Relaxed structures from a DFT study of interstitial H near the interface of Hf0.5Zr0.5O2/SiO2 on Si(001)

They can include metastable forms and reference structures, such as a clean host or a free molecule. Learned potentials proposed many of the starting structures, and made any amorphous part.

A periodic cell (H5Hf17O130Si122Zr16, net moment 1 μB), relaxed in r2SCAN:
290
Lattice="10.8885 0 0 0 10.8885 0 1.0861 -0.355 38.0228" pbc="T T T"
O 2.861 2.735 0.142
O 8.326 8.118 0.198
Si 4.04 3.861 0.287
Si 9.47 9.274 0.263
Si 1.6 1.736 0.417
Si 2.016 7.055 0.383
Si 4.116 9.394 0.423
Si 7.213 6.974 0.499
Si 7.52 1.804 0.572
Si 9.193 3.584 0.606
Si 0.252 8.154 1.544
Si 2.838 0.058 1.617
Si 8.495 0.026 1.719
Si 5.683 2.789 1.655
Si 3.04 5.468 1.726
Si 5.645 8.2 1.747
Si 8.321 5.39 1.801
Si 0.113 2.77 1.856
Si 4.282 1.385 2.981
Si 9.796 6.801 3.003
Si 1.541 9.536 3.002
Si 1.572 4.163 3.077
Si 4.354 6.81 3.135
Si 7.045 9.579 3.053
Si 9.795 1.3 3.2
Si 6.937 4.11 3.162
Si 5.64 0.034 4.39
Si 2.941 2.745 4.385
Si 8.359 2.713 4.446
Si 0.225 5.497 4.447
Si 2.923 8.196 4.393
Si 8.416 8.173 4.377
Si 5.658 5.473 4.542
Si 0.27 10.842 4.499
Si 1.621 1.375 5.798
Si 6.992 1.371 5.791
Si 4.263 4.088 5.812
Si 9.743 4.098 5.783
Si 7.069 6.843 5.815
Si 1.579 6.853 5.792
Si 9.747 9.504 5.805
Si 4.296 9.55 5.772
Si 8.373 0.006 7.122
Si 0.225 2.732 7.137
Si 2.92 5.479 7.146
Si 5.672 8.199 7.148
Si 2.965 0.024 7.177
Si 5.649 2.737 7.152
Si 8.404 5.456 7.177
Si 0.217 8.166 7.177
Si 4.33 1.387 8.544
Si 9.729 1.368 8.488
Si 1.57 4.117 8.499
Si 7.01 4.09 8.516
Si 4.302 6.82 8.505
Si 1.58 9.535 8.518
Si 7.038 9.558 8.514
Si 9.756 6.813 8.554
Si 5.713 0.033 9.894
Si 11.066 -0.012 9.85
Si 8.365 2.713 9.87
Si 2.959 2.79 9.851
Si 11.109 5.44 9.899
Si 5.654 5.457 9.875
Si 2.96 8.187 9.88
Si 8.379 8.193 9.888
Si 1.569 1.39 11.098
Si 9.698 4.085 11.223
Si 1.595 6.816 11.235
Si 6.995 6.837 11.229
Si 4.358 9.55 11.222
Si 7.06 1.363 11.317
Si 4.319 4.114 11.285
Si 9.717 9.544 11.29
Si 2.962 0.097 12.439
Si 11.076 2.659 12.476
Si 2.97 5.516 12.636
Si 8.346 5.484 12.577
Si 5.688 8.196 12.649
Si 11.117 8.175 12.596
Si 5.689 2.739 12.658
Si 8.358 -0.038 12.75
Si 1.68 9.587 13.742
Si 1.539 4.041 13.758
Si 4.306 1.327 13.942
Si 9.732 6.827 13.949
Si 9.817 1.334 13.988
Si 6.989 4.169 14.015
Si 4.244 6.953 14.065
Si 7.003 9.489 14.187
Si 2.666 2.517 15.097
Si 10.928 5.193 15.094
Si 8.681 3.012 15.175
Si 5.84 5.798 15.341
Si 3.266 8.802 15.259
Si 5.096 10.418 15.267
Si 8.245 7.857 15.486
O 1.707 1.301 15.627
O 9.821 4.099 15.691
O 7.064 6.775 15.808
Si 11.091 0.755 15.922
H 0.822 5.824 16.179
O 3.074 3.35 16.436
O 8.063 2.268 16.497
O 11.261 10.132 16.518
H 5.374 -0.033 16.665
O 5.107 5.416 16.746
O 2.543 8.604 16.747
H 10.536 1.55 17.038
O 8.926 8.126 16.967
Si 1.322 9.317 17.563
Si 7.817 2.741 18.025
Si 2.575 3.405 17.975
O 6.426 3.567 18.001
O 10 5.92 17.986
O 1.04 3.982 18.058
Si 5.277 4.687 18.169
Si 9.79 7.512 18.208
O 11.249 8.216 18.258
O 9.196 3.482 18.502
O 2.654 1.92 18.59
Si 10.476 4.502 18.633
O 3.783 4.256 18.673
O 1.969 10.274 18.699
O 7.457 1.492 18.959
O 5.898 5.638 19.326
Si 2.065 0.769 19.544
O 9.004 7.755 19.636
O 11.447 1.263 19.917
O 6.643 10.095 19.995
O 10.727 4.758 20.202
Si 7.518 0.564 20.268
O 9.111 0.261 20.462
Si 6.375 5.237 20.826
O 2.937 0.597 20.888
Si 10.374 1.034 21.079
O 7.83 4.594 21.075
Si 9.209 8.025 21.228
Hf 5.998 8.827 21.337
O 5.3 4.18 21.467
O 6.369 6.704 21.539
O 10.404 8.977 21.552
O 7.064 1.242 21.655
O 3.272 5.77 21.706
Zr 9.731 4.49 21.828
O 10.025 2.427 21.905
O 4.146 8.254 21.935
O 9.349 6.629 22.099
O 7.873 8.619 22.052
O 2.867 3.155 22.191
Si 3.906 4.376 22.231
O 1.551 7.683 22.195
O 11.017 0.294 22.374
Si 3.024 7.191 22.418
O 5.402 10.3 22.603
Hf 3.157 1.056 22.801
Zr 0.686 9.236 23.147
O 11.313 4.808 23.169
O 2.577 9.985 23.306
Zr 7.599 6.664 23.372
Hf 6.588 0.876 23.558
O 4.901 1.961 23.605
O 1.6 1.827 23.762
O 3.853 4.601 23.891
O 6.471 5.033 23.854
Hf 10.438 1.56 23.981
O 8.416 1.985 24.024
O 8.869 4.889 23.962
O 3.347 7.206 24.091
O 5.883 7.633 24.097
Hf 1.857 3.836 24.208
Zr 4.438 9.216 24.165
O 11.484 7.841 24.722
Zr 10.442 6.03 24.784
O 8.742 7.478 24.84
O 10.631 10.646 24.794
O 6.26 10.17 24.914
Hf 5.043 5.942 25.027
O 3.72 0.335 25.107
Zr 7.522 3.631 25.064
O 10.996 3.09 25.296
O 1.406 5.481 25.505
O 6.586 1.694 25.574
Zr 4.545 2.221 25.78
O 2.704 3.025 25.95
O 5.594 4.041 25.972
Hf 2.157 7.324 26.067
O 3.715 8.77 26.085
O 6.718 6.281 26.361
O 3.777 6.049 26.566
O 8.633 9.754 26.586
O 9.794 5.998 26.665
Zr 6.83 -0.245 26.803
Hf 8.31 7.59 26.844
Hf 10.535 10.447 26.842
O 1.465 0.793 26.919
O 1.272 9.126 26.931
O 8.003 3.752 26.969
Zr 3.03 10.477 26.969
O 9.938 1.477 27.11
Hf 0.927 2.731 27.202
O 4.722 0.884 27.401
O 6.521 8.799 27.622
Zr 6.5 4.929 27.945
O 1.889 6.87 28.104
O 9.96 7.924 28.113
O 7.292 1.138 28.239
O 10.396 3.927 28.266
O 2.244 3.759 28.391
Hf 8.884 2.51 28.461
O 4.905 3.65 28.486
Zr 3.356 5.471 28.559
O 8.026 6.178 28.611
Hf 9.958 5.863 28.831
O 5.214 6.403 28.921
O 10.609 10.338 28.936
O 2.776 9.703 28.955
Zr 11.712 8.515 29.06
Zr 5.613 1.88 29.268
O 0.906 1.868 29.432
O 7.296 3.469 29.474
Hf 5.779 8.331 29.461
O 5.415 10.467 29.718
O 3.73 1.496 29.958
O 11.074 6.929 30.207
Hf 2.35 2.952 30.282
O 9.25 1.877 30.355
O 2.909 5.088 30.454
O 7.383 8.199 30.459
Hf 3.613 10.357 30.596
Zr 10.884 0.489 30.672
O 9.544 4.678 30.809
O 4.42 8.468 30.974
O 0.905 9.362 30.982
O 5.836 2.517 31.328
Zr 7.915 3.252 31.492
O 1.974 0.863 31.685
O 1.042 3.682 31.725
Si 10.572 4.508 32.034
Si 7.711 8.415 32.026
O 3.489 3.357 32.161
O 7.077 4.963 32.158
Hf 11.164 7.864 32.232
O 2.397 7.214 32.341
O 9.173 7.859 32.293
O 9.879 0.119 32.394
O 7.464 9.966 32.387
Si 4.83 2.598 32.608
Zr 2.512 5.176 32.561
O 7.789 1.713 32.731
O 11.221 5.815 32.715
O 3.217 9.839 32.777
O 6.505 7.612 32.859
Si 8.398 0.254 33.023
O 4.279 1.111 32.992
O 4.736 5.955 33.05
Hf 4.061 7.957 33.039
Si 2.762 0.478 33.078
O 9.758 3.599 33.146
Si 6.383 5.959 33.191
O 5.439 3.328 33.935
O 11.203 8.723 34.019
O 1.936 0.781 34.398
O 2.434 5.22 34.523
O 8.24 0.067 34.643
O 7.195 5.844 34.601
Si 9.985 3.443 34.807
O 3.415 7.638 34.902
O 11.51 2.886 35.146
O 8.791 2.513 35.336
O 9.265 7.474 35.332
O 3.485 2.555 35.415
O 9.644 4.917 35.366
Si 1.958 1.96 35.525
Si 5.112 2.814 35.465
Si 2.447 6.48 35.54
Si 10.758 8.152 35.453
O 6.197 1.587 35.619
Si 8.495 6.066 35.564
Si 7.808 1.253 35.653
O 11.827 6.999 35.835
O 5.44 3.826 36.704
O 10.808 9.243 36.688
O 1.87 1.276 36.993
O 2.884 5.908 36.998
O 7.878 6 37.066
O 8.163 0.797 37.152
H 5.852 9.609 37.235
H 10.765 3.65 37.298
O 4.119 7.903 37.969

A periodic cell (H5Hf17O130Si122Zr16, charge -1), relaxed in r2SCAN:
290
Lattice="10.8885 0 0 0 10.8885 0 1.0861 -0.355 38.0228" pbc="T T T"
O 2.863 2.737 0.14
O 8.329 8.119 0.193
Si 4.04 3.866 0.282
Si 9.47 9.278 0.255
Si 1.603 1.738 0.417
Si 2.017 7.058 0.377
Si 4.119 9.393 0.405
Si 7.213 6.976 0.495
Si 7.521 1.806 0.565
Si 9.196 3.585 0.594
Si 0.256 8.161 1.532
Si 2.844 0.058 1.602
Si 5.687 2.795 1.644
Si 8.499 0.03 1.707
Si 3.043 5.473 1.718
Si 5.647 8.205 1.735
Si 0.115 2.774 1.849
Si 8.327 5.391 1.789
Si 4.288 1.387 2.963
Si 9.803 6.803 2.985
Si 1.547 9.539 2.988
Si 7.05 9.582 3.036
Si 1.576 4.167 3.063
Si 4.36 6.813 3.122
Si 9.8 1.302 3.187
Si 6.944 4.112 3.15
Si 5.647 0.037 4.37
Si 2.946 2.747 4.364
Si 8.365 2.714 4.431
Si 0.231 5.501 4.43
Si 2.93 8.198 4.376
Si 8.422 8.174 4.354
Si 5.664 5.476 4.524
Si 0.277 10.845 4.483
Si 1.627 1.38 5.776
Si 6.998 1.369 5.771
Si 4.269 4.089 5.789
Si 9.752 4.101 5.762
Si 7.079 6.845 5.791
Si 1.586 6.854 5.771
Si 9.754 9.503 5.781
Si 4.305 9.552 5.75
Si 2.973 0.027 7.147
Si 8.382 0.002 7.098
Si 0.234 2.737 7.117
Si 5.653 2.736 7.126
Si 2.928 5.48 7.121
Si 8.412 5.459 7.15
Si 5.683 8.201 7.122
Si 0.224 8.167 7.151
Si 4.334 1.387 8.516
Si 9.737 1.366 8.456
Si 1.582 4.122 8.479
Si 7.018 4.09 8.48
Si 4.314 6.82 8.473
Si 9.766 6.813 8.526
Si 1.59 9.539 8.482
Si 7.05 9.554 8.491
Si 11.082 -0.007 9.813
Si 8.366 2.71 9.828
Si 2.973 2.793 9.829
Si 5.666 5.455 9.839
Si 2.972 8.192 9.837
Si 5.717 0.031 9.857
Si 11.117 5.444 9.874
Si 8.393 8.187 9.865
Si 1.578 1.393 11.072
Si 9.703 4.073 11.178
Si 1.609 6.829 11.194
Si 7.01 6.819 11.196
Si 4.372 9.545 11.185
Si 9.737 9.552 11.249
Si 7.052 1.368 11.272
Si 4.338 4.118 11.258
Si 2.992 0.103 12.396
Si 11.073 2.658 12.444
Si 8.358 5.454 12.541
Si 5.7 2.742 12.64
Si 2.979 5.523 12.589
Si 5.704 8.183 12.602
Si 11.14 8.183 12.554
Si 8.365 -0.022 12.678
Si 1.534 4.065 13.707
Si 1.704 9.609 13.733
Si 4.298 1.347 13.927
Si 9.746 6.815 13.871
Si 9.809 1.321 13.958
Si 7.039 4.123 14.014
Si 4.279 6.919 14.023
Si 7.041 9.48 14.101
Si 2.631 2.553 15.071
Si 10.949 5.228 15.07
Si 0.604 0.167 15.178
Si 8.751 2.989 15.205
Si 3.36 8.805 15.183
Si 5.159 10.427 15.185
Si 5.862 5.761 15.298
Si 8.271 7.838 15.4
O 1.595 1.401 15.592
O 9.862 4.117 15.661
O 7.054 6.789 15.689
H 0.838 5.883 16.14
O 3.01 3.399 16.404
O 8.185 2.26 16.548
H 5.433 -0.055 16.593
O 11.303 10.21 16.559
O 5.153 5.412 16.723
O 2.673 8.735 16.68
O 8.979 8.092 16.805
Si 1.4 9.328 17.538
Si 7.878 2.801 18.048
Si 2.52 3.491 17.951
O 6.426 3.527 17.957
O 9.996 6.134 17.999
O 1.021 4.13 18.061
Si 5.297 4.669 18.145
O 0.594 8.091 18.143
Si 9.805 7.871 18.278
O 9.187 3.655 18.497
O 2.583 2 18.559
O 3.787 4.282 18.629
Si 10.451 4.735 18.61
H 9.571 9.322 18.606
O 2.03 10.306 18.678
O 7.574 1.561 19.019
O 5.929 5.589 19.325
Si 2.041 0.812 19.491
O 9.007 7.494 19.811
O 11.405 1.252 19.874
O 6.673 10.135 20.029
O 10.721 4.847 20.214
Si 7.531 0.612 20.312
O 9.09 0.283 20.638
O 2.92 0.672 20.843
Si 6.365 5.222 20.843
Si 10.407 1.052 21.101
O 7.822 4.611 21.16
Si 9.208 7.964 21.316
Hf 6.025 8.812 21.32
O 5.275 4.169 21.474
O 6.323 6.679 21.567
O 6.989 1.317 21.659
O 3.265 5.788 21.716
O 10.333 9.006 21.659
Zr 9.751 4.519 21.814
O 10.074 2.449 21.939
O 4.165 8.263 21.97
O 7.843 8.553 22.125
O 2.82 3.186 22.189
Si 3.882 4.385 22.233
O 1.561 7.723 22.182
O 9.409 6.628 22.298
O 11.14 0.338 22.367
Si 3.024 7.21 22.426
O 5.465 10.258 22.61
Hf 3.098 1.083 22.756
O 11.3 4.816 23.197
Zr 0.697 9.259 23.156
O 2.61 10.013 23.301
Zr 7.561 6.631 23.401
Hf 6.567 0.881 23.547
O 4.847 1.924 23.602
O 1.612 1.856 23.818
O 3.836 4.594 23.901
O 6.436 4.998 23.891
Hf 10.441 1.585 23.98
O 8.409 1.962 24.038
O 8.843 4.861 24.03
O 3.321 7.206 24.103
Hf 1.843 3.861 24.237
O 5.858 7.604 24.154
Zr 4.441 9.214 24.167
O 11.469 7.866 24.728
O 10.624 -0.224 24.793
Zr 10.406 6.06 24.762
O 8.691 7.474 24.877
O 6.237 10.169 24.933
Zr 7.508 3.617 25.085
Hf 5.016 5.927 25.058
O 3.704 0.322 25.168
O 10.978 3.086 25.321
O 1.366 5.497 25.519
O 6.554 1.693 25.57
Zr 4.511 2.208 25.773
O 2.687 3.047 25.987
O 5.568 4.03 26.022
Hf 2.129 7.331 26.074
O 3.694 8.761 26.097
O 6.687 6.277 26.399
O 3.739 6.042 26.586
O 8.622 9.757 26.598
O 9.782 6.017 26.674
Zr 6.823 -0.239 26.802
Hf 10.524 10.454 26.838
O 1.453 0.794 26.946
Hf 8.287 7.586 26.86
O 1.252 9.13 26.948
O 7.981 3.747 26.998
Zr 3.022 10.473 26.984
O 9.922 1.477 27.129
Hf 0.913 2.732 27.212
O 4.704 0.91 27.43
O 6.499 8.813 27.637
Zr 6.477 4.925 27.968
O 1.857 6.873 28.12
O 9.936 7.93 28.138
O 7.273 1.142 28.25
O 10.378 3.925 28.279
O 2.214 3.772 28.416
Hf 8.866 2.51 28.472
O 4.873 3.674 28.551
Zr 3.334 5.481 28.575
O 8.013 6.166 28.634
Hf 9.947 5.866 28.825
O 5.187 6.419 28.939
O 10.594 10.344 28.944
O 2.761 9.688 28.979
Zr 11.689 8.518 29.068
Zr 5.59 1.881 29.273
O 0.889 1.87 29.456
O 7.275 3.46 29.495
Hf 5.759 8.339 29.47
O 5.394 10.469 29.74
O 3.708 1.492 29.98
O 11.053 6.927 30.223
Hf 2.337 2.956 30.291
O 9.229 1.872 30.372
O 2.883 5.099 30.476
O 7.366 8.2 30.468
Hf 3.593 10.356 30.612
Zr 10.865 0.488 30.679
O 9.527 4.667 30.824
O 4.408 8.469 30.997
O 11.772 9.361 30.995
O 5.821 2.504 31.344
Zr 7.898 3.245 31.498
O 1.956 0.855 31.704
O 1.028 3.675 31.743
Si 10.556 4.5 32.044
Si 7.692 8.414 32.032
O 3.476 3.358 32.173
O 7.061 4.961 32.166
Hf 11.144 7.856 32.228
O 9.153 7.858 32.309
O 9.864 0.116 32.409
O 2.377 7.213 32.356
O 7.445 9.965 32.397
Si 4.814 2.594 32.617
Zr 2.492 5.174 32.566
O 11.202 5.808 32.728
O 7.773 1.712 32.752
O 3.204 9.836 32.799
O 6.489 7.611 32.87
Si 8.383 0.251 33.031
O 4.26 1.113 33.017
Hf 4.045 7.954 33.043
Si 2.745 0.473 33.093
O 4.721 5.953 33.063
O 9.745 3.591 33.16
Si 6.367 5.957 33.196
O 5.428 3.327 33.941
O 11.195 8.718 34.02
O 1.92 0.778 34.414
O 2.417 5.215 34.534
O 7.184 5.842 34.606
O 8.224 0.06 34.653
Si 9.972 3.44 34.815
O 3.401 7.637 34.914
O 11.498 2.885 35.158
O 9.255 7.472 35.336
O 8.78 2.51 35.352
O 3.473 2.558 35.424
O 9.632 4.914 35.376
Si 1.947 1.962 35.531
Si 5.1 2.815 35.467
Si 2.433 6.478 35.544
Si 10.75 8.15 35.451
O 6.183 1.587 35.63
Si 8.484 6.065 35.564
Si 7.793 1.25 35.656
O 11.815 6.998 35.848
O 5.433 3.834 36.7
O 10.8 9.249 36.681
O 1.863 1.277 36.999
O 2.874 5.903 37.002
O 7.867 6.003 37.066
O 8.149 0.789 37.154
H 5.853 9.606 37.215
H 10.773 3.654 37.291
O 4.123 7.901 37.956

A periodic cell (H5Hf17O130Si122Zr16, charge -1), relaxed in r2SCAN:
290
Lattice="10.8885 0 0 0 10.8885 0 1.0861 -0.355 38.0228" pbc="T T T"
O 2.86 2.73 0.124
O 8.325 8.112 0.18
Si 4.039 3.856 0.29
Si 9.468 9.269 0.266
Si 1.601 1.732 0.419
Si 2.014 7.05 0.387
Si 4.113 9.387 0.425
Si 7.211 6.971 0.501
Si 7.517 1.798 0.577
Si 9.19 3.576 0.607
Si 0.248 8.148 1.546
Si 2.835 0.052 1.618
Si 8.491 0.018 1.721
Si 5.679 2.782 1.657
Si 3.036 5.462 1.728
Si 5.643 8.194 1.748
Si 8.318 5.385 1.8
Si 0.111 2.764 1.856
Si 4.277 1.379 2.984
Si 9.791 6.795 3.005
Si 1.537 9.53 3.003
Si 1.567 4.156 3.08
Si 4.351 6.803 3.138
Si 7.041 9.572 3.057
Si 9.792 1.294 3.2
Si 6.933 4.105 3.163
Si 5.634 0.027 4.394
Si 2.935 2.737 4.389
Si 8.354 2.707 4.447
Si 2.918 8.189 4.395
Si 8.411 8.166 4.381
Si 0.22 5.491 4.45
Si 5.653 5.466 4.545
Si 0.265 10.833 4.5
Si 1.615 1.364 5.8
Si 6.986 1.365 5.793
Si 4.258 4.081 5.816
Si 9.737 4.091 5.786
Si 1.573 6.847 5.795
Si 7.064 6.835 5.819
Si 4.289 9.543 5.776
Si 9.742 9.497 5.809
Si 8.367 -0.001 7.125
Si 0.217 2.72 7.137
Si 2.912 5.471 7.149
Si 2.957 0.014 7.183
Si 5.641 2.728 7.157
Si 8.399 5.45 7.182
Si 0.212 8.16 7.183
Si 5.667 8.193 7.151
Si 9.721 1.361 8.493
Si 1.558 4.106 8.496
Si 7.002 4.083 8.52
Si 4.292 6.817 8.506
Si 1.572 9.528 8.53
Si 7.029 9.556 8.518
Si 4.321 1.379 8.551
Si 9.748 6.809 8.561
Si 5.699 0.022 9.902
Si 11.056 -0.015 9.858
Si 8.356 2.707 9.875
Si 2.943 2.78 9.853
Si 11.106 5.431 9.898
Si 5.644 5.452 9.874
Si 2.955 8.175 9.89
Si 8.374 8.197 9.893
Si 1.576 1.365 11.111
Si 9.698 4.076 11.225
Si 1.588 6.797 11.24
Si 6.989 6.832 11.223
Si 4.345 9.547 11.24
Si 7.055 1.35 11.321
Si 4.309 4.105 11.281
Si 9.729 9.525 11.303
Si 2.908 0.031 12.472
Si 11.072 2.645 12.476
Si 2.97 5.507 12.642
Si 8.345 5.489 12.568
Si 11.18 8.202 12.602
Si 5.673 2.731 12.65
Si 5.678 8.183 12.65
Si 8.366 -0.04 12.753
Si 1.525 4.036 13.761
Si 4.274 1.318 13.915
Si 9.741 6.854 13.912
Si 1.442 9.789 13.859
Si 9.786 1.367 14
Si 6.95 4.2 13.99
Si 4.2 6.985 14.081
Si 6.987 9.494 14.181
Si 2.662 2.516 15.103
Si 8.642 3.053 15.145
Si 10.903 5.208 15.07
Si 3.151 8.858 15.176
Si 5.048 10.405 15.234
Si 5.816 5.827 15.322
Si 8.247 7.86 15.465
O 1.713 1.341 15.72
O 9.781 4.138 15.684
O 7.064 6.779 15.79
Si 11.087 0.745 15.877
H 0.795 5.834 16.163
O 3.114 3.367 16.429
O 8.016 2.32 16.479
H 5.325 -0.057 16.639
O 5.137 5.407 16.75
O 2.505 8.648 16.718
O 11.182 10.198 16.667
H 10.499 1.593 16.95
O 8.932 8.108 16.961
Si 1.309 9.335 17.58
Si 7.822 2.746 18.016
Si 2.593 3.405 17.956
O 10.007 5.915 18.002
O 6.428 3.565 18.09
O 1.055 3.976 18.052
Si 5.279 4.694 18.174
Si 9.801 7.511 18.198
O 11.26 8.206 18.285
O 9.204 3.477 18.51
O 2.678 1.924 18.59
Si 10.489 4.489 18.613
O 3.785 4.265 18.68
O 1.998 10.248 18.743
O 7.498 1.471 18.938
O 5.884 5.663 19.336
Si 2.084 0.769 19.531
O 9.01 7.752 19.638
O 0.579 1.271 19.917
O 6.665 10.092 19.995
O 10.742 4.736 20.195
Si 7.539 0.565 20.255
O 9.127 0.256 20.485
Si 6.374 5.238 20.82
O 2.954 0.616 20.889
Si 10.397 1.035 21.073
O 7.833 4.604 21.083
Si 9.216 8.02 21.223
Hf 6.01 8.819 21.317
O 5.306 4.176 21.472
O 7.07 1.247 21.641
O 6.365 6.697 21.553
O 10.4 8.978 21.573
O 3.281 5.774 21.71
Zr 9.742 4.49 21.806
O 10.04 2.423 21.912
O 4.159 8.257 21.953
O 7.875 8.606 22.05
O 9.363 6.625 22.104
O 2.864 3.164 22.199
Si 3.913 4.377 22.23
O 1.561 7.687 22.197
O 11.052 0.3 22.369
Si 3.033 7.193 22.422
O 5.429 10.288 22.595
Hf 3.155 1.06 22.79
Zr 0.697 9.241 23.146
O 11.317 4.81 23.169
O 2.592 9.988 23.309
Zr 7.605 6.653 23.363
Hf 6.597 0.878 23.538
O 4.906 1.954 23.596
O 1.609 1.831 23.771
O 3.862 4.599 23.894
O 6.476 5.025 23.861
Hf 10.447 1.565 23.969
O 8.423 1.984 24.022
O 8.874 4.887 23.969
O 3.353 7.203 24.095
O 5.892 7.625 24.111
Hf 1.863 3.84 24.204
Zr 4.454 9.212 24.155
O 11.49 7.845 24.723
Zr 10.447 6.033 24.775
O 8.744 7.476 24.837
O 10.635 10.65 24.789
O 6.27 10.172 24.908
Hf 5.05 5.939 25.03
O 3.731 0.336 25.115
Zr 7.533 3.629 25.064
O 11 3.091 25.296
O 1.41 5.483 25.504
O 6.591 1.694 25.566
Zr 4.551 2.22 25.768
O 2.711 3.028 25.95
O 5.602 4.039 25.983
Hf 2.163 7.327 26.063
O 3.722 8.771 26.082
O 6.723 6.282 26.369
O 3.781 6.049 26.568
O 8.641 9.754 26.583
O 9.8 6.001 26.662
Zr 6.841 -0.239 26.792
Hf 8.317 7.589 26.837
Hf 10.545 10.449 26.835
O 1.473 0.794 26.918
O 1.28 9.129 26.93
O 8.011 3.752 26.972
Zr 3.041 10.479 26.964
O 9.945 1.477 27.11
Hf 0.935 2.732 27.195
O 4.729 0.893 27.401
O 6.523 8.808 27.618
Zr 6.507 4.929 27.947
O 1.895 6.873 28.103
O 9.967 7.926 28.11
O 7.298 1.141 28.235
O 10.404 3.927 28.264
O 2.248 3.763 28.389
Hf 8.892 2.511 28.46
O 4.908 3.661 28.501
Zr 3.363 5.473 28.559
O 8.035 6.177 28.613
Hf 9.967 5.865 28.825
O 5.219 6.41 28.921
O 10.616 10.34 28.932
O 2.784 9.704 28.955
Zr 0.83 8.517 29.057
Zr 5.618 1.881 29.266
O 0.911 1.869 29.431
O 7.302 3.467 29.474
Hf 5.782 8.338 29.456
O 5.421 10.474 29.722
O 3.733 1.498 29.954
O 11.08 6.929 30.203
Hf 2.355 2.955 30.278
O 9.256 1.877 30.353
O 2.91 5.091 30.453
O 7.386 8.202 30.453
Hf 3.618 10.361 30.597
Zr 10.889 0.489 30.669
O 9.55 4.677 30.805
O 4.426 8.473 30.973
O 0.908 9.362 30.98
O 5.84 2.517 31.326
Zr 7.921 3.252 31.491
O 1.978 0.862 31.682
O 1.046 3.68 31.724
Si 10.576 4.506 32.032
Si 7.715 8.413 32.02
O 3.494 3.358 32.156
O 7.08 4.964 32.152
Hf 11.168 7.864 32.231
O 2.4 7.214 32.338
O 9.177 7.856 32.284
O 9.884 0.119 32.391
O 7.47 9.964 32.383
Si 4.834 2.598 32.607
Zr 2.516 5.175 32.561
O 7.792 1.71 32.724
O 11.225 5.814 32.712
O 3.22 9.838 32.776
O 6.51 7.611 32.854
Si 8.403 0.252 33.021
O 4.282 1.11 32.984
O 4.74 5.956 33.044
Hf 4.064 7.957 33.038
Si 2.764 0.477 33.077
O 9.76 3.598 33.142
Si 6.387 5.958 33.188
O 5.442 3.327 33.933
O 11.2 8.724 34.015
O 1.936 0.78 34.394
O 2.441 5.22 34.52
O 8.242 0.066 34.64
O 7.198 5.842 34.595
Si 9.986 3.442 34.806
O 3.417 7.636 34.897
O 11.513 2.885 35.137
O 8.791 2.51 35.326
O 9.265 7.471 35.321
O 3.486 2.553 35.402
O 9.645 4.917 35.36
Si 1.96 1.958 35.524
Si 5.113 2.813 35.466
Si 2.45 6.479 35.542
Si 10.757 8.152 35.452
O 6.197 1.584 35.61
Si 8.496 6.065 35.564
Si 7.808 1.25 35.653
O 11.827 6.995 35.819
O 5.442 3.824 36.701
O 10.81 9.239 36.685
O 1.871 1.273 36.987
O 2.882 5.906 36.996
O 8.164 0.795 37.148
O 7.876 5.998 37.061
H 5.847 9.6 37.232
H 10.752 3.633 37.293
O 4.118 7.897 37.963
